Relaxed structures: amorphous Hf54Zr20Y15Si11 oxynitride with 35% N

A learned potential made each cell by melting and quenching, and DFT then relaxed it at 0 K.

A cell of the glass, with its volume free (Hf20N22O40Si4Y6Zr8), relaxed in r2SCAN+rVV10:
100
Lattice="10.9083 0 0 0 10.9083 0 0 0 10.9083" pbc="T T T"
O 5.287 7.983 0.024
O 10.496 3.282 0.103
O 8.152 5.144 0.225
O 5.699 5.301 0.164
O 9.577 10.4 0.154
O 8.285 1.684 0.284
O 2.455 7.389 0.261
N 3.554 10.657 0.262
O 8.06 7.867 0.747
O 10.395 6.502 0.859
Zr 3.973 6.138 0.994
O 0.832 1.169 1.238
Hf 7.835 0.005 1.404
Y 6.646 3.442 1.436
N 0.626 8.938 1.386
Zr 3.207 1.52 1.547
Hf 4.943 9.503 1.548
N 2.377 5.149 2.03
O 4.582 2.951 2.095
Y 0.436 3.328 2.099
Zr 1.134 6.889 2.065
Y 8.656 6.102 2.353
N 4.157 7.819 2.391
Zr 0.005 10.661 2.383
O 4.455 0.387 2.833
O 9.076 10.074 2.772
N 7.153 1.575 2.946
O 5.005 5.42 2.936
N 6.488 9.9 2.862
O 8.206 3.974 3.019
O 10.725 5.235 3.116
O 9.92 1.949 3.207
O 2.162 2.435 3.168
O 6.822 7.132 3.213
Zr 3.504 4.1 3.524
Si 5.2 7.01 3.485
Si 5.963 0.479 3.573
O 9.414 7.717 3.602
Si 8.44 2.492 3.751
O 1.334 7.311 4.107
Hf 7.793 8.764 4.098
O 0.945 10.529 4.089
N 2.696 5.311 5.039
Hf 0.543 5.446 4.951
N 4.819 7.443 5.061
Y 10.756 8.757 5.059
O 5.835 0.532 5.168
Y 1.664 1.394 5.195
O 8.791 10.14 5.338
N 8.438 2.55 5.523
O 3.535 2.805 5.463
Hf 2.929 7.26 5.711
N 0.779 3.517 5.786
O 6.456 5.054 5.846
O 10.273 6.676 5.934
N 7.49 7.898 6.004
O 1.783 8.847 6.336
Hf 8.813 0.777 6.543
O 10.876 0.814 6.62
Hf 5.912 6.799 6.722
Y 4.858 1.555 6.759
Hf 2.552 4.124 6.765
Zr 7.683 4.045 6.93
O 2.667 0.626 7.193
O 1.556 6.13 7.207
O 10.119 9.036 7.253
Hf 10.629 2.989 7.491
O 3.921 6.709 7.465
Hf 8.029 8.83 7.627
Zr 1 10.062 7.781
O 7.431 10.794 7.803
O 6.502 2.71 7.914
Hf 10.532 6.945 7.925
N 9.462 4.684 7.952
N 3.761 3.116 8.305
O 6.581 5.43 8.465
N 6.309 8.104 8.497
N 9.248 1.649 8.592
N 1.227 3.456 8.619
O 4.987 0.477 8.719
Hf 2.436 6.901 9.031
O 3.218 8.911 9.034
N 8.891 7.353 9.163
N 0.684 8.422 9.248
Hf 3.05 1.093 9.287
Hf 5.305 4.146 9.324
Hf 5.167 9.448 9.449
Hf 7.11 1.213 9.492
O 0.59 5.934 9.506
N 1.155 0.244 9.562
Si 2.602 3.736 9.577
N 3.386 5.215 9.864
Zr 9.864 4.921 10.045
Hf 7.002 6.867 10.188
Hf 10.343 1.309 10.34
O 5.972 2.641 10.42
Hf 1.888 9.416 10.719
N 2.783 2.558 10.763
N 6.486 10.492 10.816
Hf 9.869 8.304 10.852

A cell of the glass, with its volume free (Hf21N21O40Si4Y5Zr7), relaxed in r2SCAN+rVV10:
98
Lattice="10.7717 0 0 0 10.7717 0 0 0 10.7717" pbc="T T T"
O 10.385 0.246 0.231
O 1.222 7.727 0.23
O 9.49 3.064 0.289
O 6.951 8.994 0.413
O 6.284 2.874 0.546
O 9.468 8.593 0.512
O 0.26 5.337 0.766
Hf 5.356 4.63 1.016
Hf 3.062 7.398 1.029
Si 2.54 2.661 1.115
Zr 8.467 10.249 1.171
Si 10.556 3.857 1.256
O 2.83 1.076 1.384
O 8.603 6.382 1.453
Hf 7.937 2.539 1.67
O 3.662 3.669 1.764
Hf 10.513 7.29 1.793
N 1.091 3.017 1.923
Hf 4.686 0.182 2.04
O 3.924 8.962 2.031
O 6.762 0.803 2.21
Y 0.698 0.525 2.32
O 4.451 6.263 2.292
O 9.48 3.963 2.517
O 0.496 9.124 2.607
N 6.659 4.078 2.7
O 1.814 6.891 2.66
N 9.151 1.229 2.858
O 8.269 9.275 2.964
Y 2.378 4.834 3.328
O 4.517 1.67 3.398
Hf 8.194 5.47 3.388
Zr 5.376 7.832 3.373
O 5.69 9.958 3.648
O 2.634 10.547 3.692
N 9.963 6.773 3.785
Hf 2.103 8.617 3.892
Hf 7.613 0.188 4.079
N 7.056 6.987 4.247
Zr 9.982 2.808 4.34
Zr 5.738 3.116 4.317
O 0.786 1.363 4.407
Hf 2.883 1.518 4.724
O 3.562 3.543 4.728
Hf 8.78 8.273 4.659
O 0.726 4.168 4.801
N 4.058 8.176 4.893
N 8.669 4.323 5.016
O 7.096 1.834 5.134
O 9.243 10.226 5.258
N 2.451 6.058 5.462
Zr 0.389 6.252 5.524
N 1.095 8.465 5.632
Hf 5.087 9.764 5.736
N 7.046 9.235 5.777
N 4.225 0.801 6.007
N 5.874 4.305 6.034
O 9.849 2.328 6.368
Hf 3.811 4.835 6.354
Y 0.227 10.752 6.367
Y 6.694 6.709 6.592
O 9.221 7.351 6.551
O 1.859 1.571 6.698
Hf 7.775 3.638 6.732
Hf 2.801 7.975 6.918
Zr 0.753 3.373 7.178
O 4.606 6.496 7.301
N 0.075 5.368 7.476
Zr 7.931 9.72 7.581
Hf 3.259 0.395 7.733
N 4.321 9.361 7.672
N 7.968 5.338 7.825
N 2.715 4.058 7.899
Si 9.39 6.224 7.855
O 1.681 9.875 7.965
N 9.682 10.577 8.292
O 6.54 0.112 8.468
O 7.81 2.439 8.507
N 2.342 7.011 8.578
N 7.082 8.164 8.637
O 4.218 1.817 8.779
O 0.195 2.737 8.9
Si 3.548 3.306 9.155
Hf 4.347 6.182 9.293
N 9.856 7.004 9.3
Hf 9.498 1.528 9.454
Hf 0.996 5.953 9.5
Hf 6.171 1.873 9.61
N 4.915 4.139 9.636
Y 0.208 9.196 9.594
Hf 5.596 9.366 9.564
O 2.455 2.915 10.3
O 4.303 7.988 10.286
Hf 7.94 7.275 10.454
O 7.889 1.068 10.723
O 6.169 6.16 10.707
O 5.155 0.254 10.766
O 2.994 5.676 10.755

A cell of the glass, with its volume free (Hf20N22O40Si4Y6Zr8), relaxed in r2SCAN+rVV10:
100
Lattice="10.8546 0 0 0 10.8546 0 0 0 10.8546" pbc="T T T"
Zr 6.112 9.247 0.106
Zr 8.374 3.695 0.312
O 5.03 7.282 0.449
O 1.581 10.103 0.437
O 10.06 7.581 0.464
N 3.911 1.565 0.631
O 9.463 2.015 0.583
O 4.133 9.726 0.891
O 1.94 4.589 0.953
O 7.548 5.554 0.973
Zr 0.193 5.71 1.042
O 1.931 7.442 1.058
O 7.438 8.078 1.15
N 1.201 1.805 1.304
N 6.889 2.613 1.39
O 9.66 10.372 1.38
Hf 8.154 0.866 1.684
Hf 2.69 0.389 1.967
Hf 3.56 8.133 1.997
O 9.824 4.125 2.084
O 4.027 6.034 2.236
Hf 6.107 6.511 2.163
Y 9.306 8.464 2.437
O 10.254 6.437 2.922
Zr 5.602 2.275 3.048
Zr 0.127 2.477 3.02
O 6.82 0.434 3.086
Zr 8.423 5.073 3.314
O 5.273 8.191 3.328
N 2.646 9.442 3.254
N 4.207 0.697 3.395
N 6.335 4.716 3.364
O 7.68 7.05 3.471
N 9.295 1.557 3.696
Hf 2.978 5.101 3.666
N 1.611 1.349 3.967
N 3.793 3.241 4.167
O 1.084 4.251 4.191
Si 1.578 8.577 4.219
N 0.011 9.137 4.178
N 1.94 6.926 4.256
Si 3.228 1.653 4.422
O 8.32 9.411 4.58
Hf 7.752 0.782 4.887
Hf 4.072 9.927 4.906
N 6.294 2.29 4.992
Hf 0.186 5.95 4.967
Hf 6.591 8.21 5.02
O 9.162 4.972 5.107
Hf 5.666 4.376 5.325
Si 9.705 8.927 5.376
N 3.821 5.471 5.489
O 5.983 10.398 5.466
Y 0.996 0.218 5.79
O 6.585 6.309 5.771
O 9.616 7.342 5.776
O 2.183 9.05 5.752
N 3.447 0.813 5.968
N 4.725 8.266 6.199
Hf 3 7.061 6.434
Y 2.451 3.795 6.52
O 9.979 9.983 6.577
Hf 5.42 1.362 6.778
O 0.848 2.147 6.83
N 1.232 5.807 6.785
Hf 8.241 5.945 6.936
O 7.452 8.371 6.938
N 6.994 4.14 6.973
N 7.612 1.023 7.088
O 4.546 3.324 7.12
O 9.541 4.382 7.56
Hf 8.27 2.803 7.887
Zr 5.749 7.822 8.008
O 4.253 6.263 8.264
Y 8.518 10.015 8.276
Si 0.691 2.235 8.443
Hf 5.629 4.473 8.538
Hf 0.068 5.487 8.544
O 9.458 6.932 8.458
O 4.968 1.119 8.748
O 1.303 3.751 8.793
O 6.936 6.106 8.761
O 9.998 1.875 8.864
O 2.243 8.772 8.868
O 5.048 9.242 9.162
N 1.664 1.312 9.441
N 7.08 3.235 9.518
O 7.427 8.504 9.493
O 10.345 9.838 9.553
Y 3.318 10.55 9.591
O 1.239 6.429 9.86
O 4.2 3.998 10.03
Hf 0.886 8.495 10.244
Hf 8.389 6.865 10.32
N 9.767 5.09 10.388
Hf 5.789 1.84 10.545
Y 3.329 6.013 10.516
Zr 10.831 0.625 10.785
Hf 2.46 2.797 10.792
N 6.985 0.21 10.85

A cell of the glass, with its volume free (Hf21N22O42Si5Y6Zr7), relaxed in r2SCAN+rVV10:
103
Lattice="10.9325 0 0 0 10.9325 0 0 0 10.9325" pbc="T T T"
O 1.366 1.518 0.018
O 6.584 5.722 0.008
Zr 10.3 0.963 0.229
Hf 0.913 3.78 0.234
O 6.673 8.817 0.376
N 0.703 9.459 0.417
O 9.08 7.561 0.499
Y 7.94 4.057 0.693
Hf 2.436 8.041 0.721
Y 4.684 2.903 0.947
N 1.703 5.992 0.904
N 10.092 4.884 1.145
Si 8.095 8.722 1.093
O 3.829 9.727 1.166
O 9.11 10.037 1.172
O 8.957 2.058 1.346
Y 5.66 7.006 1.492
O 5.994 0.306 1.662
Si 10.714 9.643 1.824
O 6.554 3.047 2.085
N 1.072 3.274 2.339
Si 4.584 10.658 2.257
Hf 9.478 6.624 2.353
N 0.055 0.276 2.473
O 3.477 7.279 2.454
O 3.724 1.1 2.586
N 7.794 7.978 2.584
Hf 7.471 1.387 2.662
N 3.941 4.119 2.78
Hf 2.361 5.341 2.835
N 10.787 8.248 2.762
Zr 1.666 1.406 2.927
O 8.207 5.135 2.935
Zr 10.08 3.792 2.982
O 5.003 9.669 3.479
O 8.225 10.615 3.807
O 8.999 2.227 3.93
N 10.884 5.55 3.872
O 5.723 7.208 3.946
Hf 6.969 9.096 4.126
O 2.254 9.324 4.227
O 6.434 1.757 4.345
Hf 4.662 2.948 4.365
Hf 3.897 8.036 4.419
Zr 0.769 7.849 4.528
O 2.422 6.596 4.567
Hf 9.986 0.486 4.696
Y 7.271 5.792 4.928
N 1.103 1.352 4.964
O 4.001 1.126 5.428
O 5.982 4.117 5.363
Si 10.375 5.183 5.518
O 7.924 7.939 5.509
N 10.763 9.633 5.505
N 3.338 3.939 5.595
N 8.924 4.38 5.698
Zr 7.748 2.554 5.837
O 5.961 9.848 5.877
O 10.449 6.81 6.015
Hf 1.806 10.451 5.972
Hf 1.781 2.976 6.295
O 4.516 7.411 6.274
N 9.199 1.15 6.439
Si 4.901 0.176 6.468
O 3.658 9.835 6.538
N 0.476 4.533 6.712
O 1.73 8.206 6.697
Hf 4.548 5.245 6.751
Zr 9.534 8.56 6.77
O 6.336 1.169 6.883
Hf 6.341 8.155 7.177
N 6.553 6.092 7.27
Hf 1.074 6.466 7.66
O 7.989 9.478 7.721
N 3.092 6.083 7.949
O 1.296 10.877 7.894
O 4.36 0.685 8.028
O 2.163 2.521 8.122
N 7.78 2.932 8.075
Hf 3.419 8.298 8.065
Hf 8.335 0.466 8.192
O 5.031 4.007 8.247
Zr 9.72 3.746 8.276
N 10.442 7.924 8.448
Hf 5.772 2.11 8.737
N 5.278 8.618 8.706
Hf 6.882 4.983 8.968
N 8.907 5.219 9.234
Hf 2.627 1.022 9.292
Hf 0.72 9.4 9.296
O 0.865 4.952 9.364
O 9.904 10.902 9.422
O 2.88 9.859 9.519
O 6.885 0.575 9.564
N 1.789 7.549 9.571
Hf 2.937 5.675 9.978
O 10.264 2.758 10.07
Y 5.254 10.147 10.25
O 4.328 1.378 10.332
O 6.314 3.276 10.331
Y 10.505 6.516 10.297
O 2.955 3.812 10.753
O 4.1 7.09 10.836

A cell of the glass, with its volume free (Hf20N22O40Si4Y6Zr8), relaxed in r2SCAN+rVV10:
100
Lattice="11.0599 0 0 0 11.0599 0 0 0 11.0599" pbc="T T T"
Y 9.642 1.485 0.185
O 10.238 7.311 0.152
Hf 6.674 0.042 0.295
Y 9.122 5.233 0.581
Hf 9.178 9.076 0.593
Y 1.215 6.738 0.782
Si 5.565 3.027 0.916
Y 1.725 3.309 0.91
O 4.432 7.888 0.878
O 3.908 2.705 1.015
N 4.97 10.321 1.143
O 0.406 1.586 1.383
N 8.436 11.014 1.444
O 9.134 3.193 1.529
Hf 4.663 5.947 1.472
O 6.046 1.589 1.56
O 2.397 10.668 1.553
N 5.968 4.362 1.87
O 2.862 5.345 1.882
N 0.43 4.682 2.109
Zr 4.081 0.773 2.348
O 9.578 8.829 2.585
Zr 0.823 0.266 2.781
N 8.803 5.832 2.778
O 5.939 6.844 2.843
Zr 5.192 8.857 2.824
O 0.847 7.244 2.885
Hf 9.954 3.876 3.229
Zr 8.622 10.526 3.439
Hf 6.942 5.176 3.456
O 3.548 7.725 3.547
N 2.349 1.287 3.622
Hf 1.717 5.413 3.635
Hf 10.079 7.162 3.632
N 6.901 9.547 3.852
N 4.444 10.525 3.9
O 8.134 3.639 4.157
N 10.951 2.457 4.376
N 10.572 10.731 4.417
O 10.909 5.394 4.688
Si 1.543 2.37 4.757
N 2.512 3.774 4.767
O 7.851 0.922 4.884
O 5.207 1.86 4.933
Si 3.067 7.89 5.107
N 5.782 4.525 5.202
Hf 6.1 10.894 5.237
N 2.064 9.274 5.329
Hf 2.995 11.022 5.323
O 2.097 6.573 5.388
Hf 7.046 2.753 5.549
O 10.279 7.806 5.541
Hf 4.148 3.434 5.964
Hf 10.176 1.459 6.068
N 4.468 7.798 6.098
Zr 0.13 9.521 6.129
N 1.526 1.305 6.164
O 7.74 6.34 6.333
Hf 0.401 6.196 6.58
Zr 5.73 6.155 6.602
O 8.699 2.724 6.845
O 6.758 9.912 6.849
N 4.317 10.936 6.87
O 9.693 10.778 7.001
O 4.225 4.971 7.309
N 6.185 2.185 7.419
O 1.421 4.768 7.614
O 0.733 7.839 7.622
Hf 5.001 9.053 7.601
O 3.385 2.508 7.876
O 10.028 5.481 7.926
O 10.913 2.14 7.965
O 1.005 10.353 8.135
Zr 8.278 6.595 8.24
Hf 1.673 1.213 8.288
N 6.339 7.597 8.269
Hf 4.822 1.082 8.408
O 6.849 4.765 8.383
Y 8.184 10.187 8.496
O 9.321 8.295 8.621
Hf 7.676 2.794 8.689
Hf 0.028 3.971 8.896
Y 3.107 4.481 9.047
Hf 0.229 8.925 9.326
O 4.172 8.699 9.411
O 5.91 10.78 9.42
O 3.144 0.364 9.669
O 8.007 1.091 9.752
O 1.51 2.686 9.779
O 9.36 3.586 9.901
Si 6.263 4.912 9.98
Zr 5.848 7.665 10.253
N 6.184 3.224 10.371
O 1.172 5.052 10.361
N 4.764 5.658 10.383
N 7.426 6.126 10.435
N 10.169 10.267 10.404
O 1.71 8.575 10.672
O 7.32 9.097 10.852
Hf 3.332 9.824 10.917

A cell of the glass, with its volume free (Hf21N21O40Si4Y5Zr7), relaxed in r2SCAN+rVV10:
98
Lattice="10.8518 0 0 0 10.8518 0 0 0 10.8518" pbc="T T T"
O 10.807 0.882 0.073
Zr 4.115 6.954 0.109
O 10.533 3.711 0.212
Zr 10.441 7.346 0.248
N 2.375 0.095 0.282
O 8.197 0.906 0.254
N 5.146 3.188 0.281
O 7.96 3.73 0.515
N 1.571 8.316 0.591
Zr 1.421 4.621 0.666
O 9.747 9.264 0.806
Hf 4.238 10.576 1.096
Y 7.256 5.867 1.225
Zr 0.675 10.249 1.547
Y 9.453 2.373 1.609
N 0.295 6.093 1.928
O 3.171 6.078 1.883
O 5.382 7.081 1.912
Hf 5.376 2.882 2.315
O 1.357 3.375 2.285
Hf 1.846 7.58 2.513
O 3.271 9.252 2.483
O 5.876 9.671 2.454
N 4.217 1.088 2.644
O 9.779 0.456 2.806
N 7.203 2.151 2.899
N 7.818 7.663 2.876
N 6.204 4.752 3.032
Si 6.176 8.087 2.968
N 0.266 8.815 3.116
O 1.375 0.498 3.245
Y 7.642 10.828 3.253
O 9.508 3.76 3.389
Hf 4.455 5.803 3.484
Zr 2.529 2.116 3.57
O 3.88 3.763 3.578
Hf 0.449 4.767 3.69
Hf 9.557 7.751 3.973
Hf 7.62 3.776 4.169
O 1.896 6.32 4.19
Hf 4.333 10.225 4.153
N 5.182 7.856 4.34
Hf 10.751 10.388 4.428
O 1.499 3.488 4.843
O 9.93 5.855 4.847
N 8.822 9.663 4.889
O 6.166 10.657 5.186
O 2.82 9.613 5.267
N 3.692 1.314 5.362
O 7.214 5.327 5.601
O 4.104 5.805 5.602
N 0.025 8.16 5.749
O 6.871 2.677 5.764
Y 2.318 7.583 6.013
Y 3.336 3.752 6.12
O 0.448 0.149 6.226
Zr 5.856 6.775 6.199
Hf 5.461 1.338 6.579
Hf 7.691 9.77 6.674
Hf 2.43 0.288 6.818
Zr 10.078 6.422 6.797
O 1.915 2.231 7.203
Hf 6.868 4.086 7.383
O 8.886 8.035 7.437
N 6.241 8.484 7.435
Hf 10.717 9.391 7.416
O 1.043 6.558 7.586
O 1.926 9.169 7.563
O 6.727 0.345 7.844
N 5.006 3.002 7.758
O 4.171 0.004 7.856
O 8.61 5.51 7.935
N 2.461 4.58 7.985
N 5.942 5.798 7.967
O 9.157 10.557 8.014
O 10.678 3.756 8.232
Si 1.36 3.3 8.286
O 1.359 0.255 8.809
N 7.846 3.073 8.832
Si 2.041 5.963 8.915
Hf 7.372 7.066 8.897
O 2.946 7.362 9.049
Hf 5.609 9.891 8.982
O 10.808 8.855 9.404
Hf 3.959 3.595 9.506
Hf 9.241 4.362 9.643
Hf 2.129 9.224 9.66
O 7.442 9.137 9.785
N 1.97 2.732 9.874
O 0.674 5.926 9.927
Hf 9.058 10.287 10.068
Si 1.438 1.152 10.185
N 3.093 5.287 10.318
Hf 6.868 2.249 10.354
N 8.753 6.354 10.425
O 5.996 6.689 10.406
O 4.224 9.037 10.354
O 5.567 0.448 10.517
